Relaxed surfaces of PtSnSb (P2/m)

Miller indices refer to the conventional cell with roughly a = 5.4 Å, b = 3.9 Å, c = 6.7 Å, beta = 91.8°. A slab's termination, or an adsorbate's site, needn't be the most stable one. Unless it was free, the lattice is the bulk crystal's, which may come from another functional.

A (110) slab with O added as an adsorbate (1 O, 6 Pt, 6 Sb and 6 Sn atoms), relaxed in RPBE with the first 10 atoms held:
19
Lattice="6.7079 0 0 0.1821 6.8489 0 0 0 22.1992" pbc="T T F"
Sb 1.065 4.323 5.866
Sn 2.435 0.964 6.229
Pt 3.418 3.368 6.705
Pt 0.244 6.72 6.732
Sb 5.933 2.441 7.18
Sn 4.483 5.78 7.235
Sn 2.446 3.367 9.195
Sb 1.037 6.765 9.252
Pt 6.708 2.38 9.85
Pt 3.445 5.804 9.85
Sn 4.268 1.412 10.477
Sb 5.824 4.828 10.471
Sb 0.855 2.314 12.488
Sn 2.415 5.852 12.481
Pt 3.39 1.45 12.984
Pt 6.646 4.831 12.967
Sb 5.746 0.409 13.804
Sn 4.57 3.598 14.206
O 3.172 5.052 14.187

A (110) slab with O added as an adsorbate (1 O, 6 Pt, 6 Sb and 6 Sn atoms), relaxed in RPBE with the first 10 atoms held:
19
Lattice="6.7079 0 0 0.1821 6.8489 0 0 0 22.1992" pbc="T T F"
Sb 1.065 4.323 5.866
Sn 2.435 0.964 6.229
Pt 3.418 3.368 6.705
Pt 0.244 6.72 6.732
Sb 5.933 2.441 7.18
Sn 4.483 5.78 7.235
Sn 2.446 3.367 9.195
Sb 1.037 6.765 9.252
Pt 6.708 2.38 9.85
Pt 3.445 5.804 9.85
Sn 4.259 1.41 10.474
Sb 5.831 4.836 10.48
Sb 0.781 2.127 12.505
Sn 2.456 5.779 12.47
Pt 3.326 1.477 12.945
Pt 6.757 4.658 12.936
Sb 5.568 6.836 13.884
O 3.754 5.334 14.065
Sn 4.688 3.438 14.249

A (110) slab with OH added as an adsorbate (1 H, 1 O, 6 Pt, 6 Sb and 6 Sn atoms), relaxed in RPBE with the first 10 atoms held:
20
Lattice="6.7079 0 0 0.1821 6.8489 0 0 0 22.1992" pbc="T T F"
Sb 1.065 4.323 5.866
Sn 2.435 0.964 6.229
Pt 3.418 3.368 6.705
Pt 0.244 6.72 6.732
Sb 5.933 2.441 7.18
Sn 4.483 5.78 7.235
Sn 2.446 3.367 9.195
Sb 1.037 6.765 9.252
Pt 6.708 2.38 9.85
Pt 3.445 5.804 9.85
Sn 4.263 1.395 10.446
Sb 5.853 4.845 10.446
Sb 0.822 2.152 12.498
Sn 2.503 5.621 12.457
Pt 3.341 1.234 12.947
Pt 6.688 4.711 12.935
Sb 5.689 0.248 13.789
Sn 4.369 3.584 13.79
O 4.372 3.712 15.814
H 3.788 3.053 16.226

A (110) slab with OH added as an adsorbate (1 H, 1 O, 6 Pt, 6 Sb and 6 Sn atoms), relaxed in RPBE with the first 10 atoms held:
20
Lattice="6.7079 0 0 0.1821 6.8489 0 0 0 22.1992" pbc="T T F"
Sb 1.065 4.323 5.866
Sn 2.435 0.964 6.229
Pt 3.418 3.368 6.705
Pt 0.244 6.72 6.732
Sb 5.933 2.441 7.18
Sn 4.483 5.78 7.235
Sn 2.446 3.367 9.195
Sb 1.037 6.765 9.252
Pt 6.708 2.38 9.85
Pt 3.445 5.804 9.85
Sn 4.267 1.413 10.475
Sb 5.832 4.83 10.473
Sb 0.869 2.327 12.472
Sn 2.383 5.898 12.473
Pt 3.384 1.43 12.993
Pt 6.65 4.845 12.995
Sb 5.757 0.416 13.825
Sn 4.693 3.479 14.178
O 3.127 4.985 14.444
H 2.315 4.552 14.774

A (110) slab (6 Pt, 6 Sb and 6 Sn atoms), relaxed in RPBE with the first 10 atoms held:
18
Lattice="6.7079 0 0 0.1821 6.8489 0 0 0 22.1992" pbc="T T F"
Sb 1.065 4.323 5.866
Sn 2.435 0.964 6.229
Pt 3.418 3.368 6.705
Pt 0.244 6.72 6.732
Sb 5.933 2.441 7.18
Sn 4.483 5.78 7.235
Sn 2.446 3.367 9.195
Sb 1.037 6.765 9.252
Pt 6.708 2.38 9.85
Pt 3.445 5.804 9.85
Sb 5.849 4.839 10.438
Sn 4.261 1.402 10.5
Sb 0.758 2.322 12.515
Sn 2.373 5.849 12.46
Pt 3.273 1.403 12.99
Pt 6.625 4.894 12.966
Sn 4.239 3.821 13.444
Sb 5.618 0.446 13.836
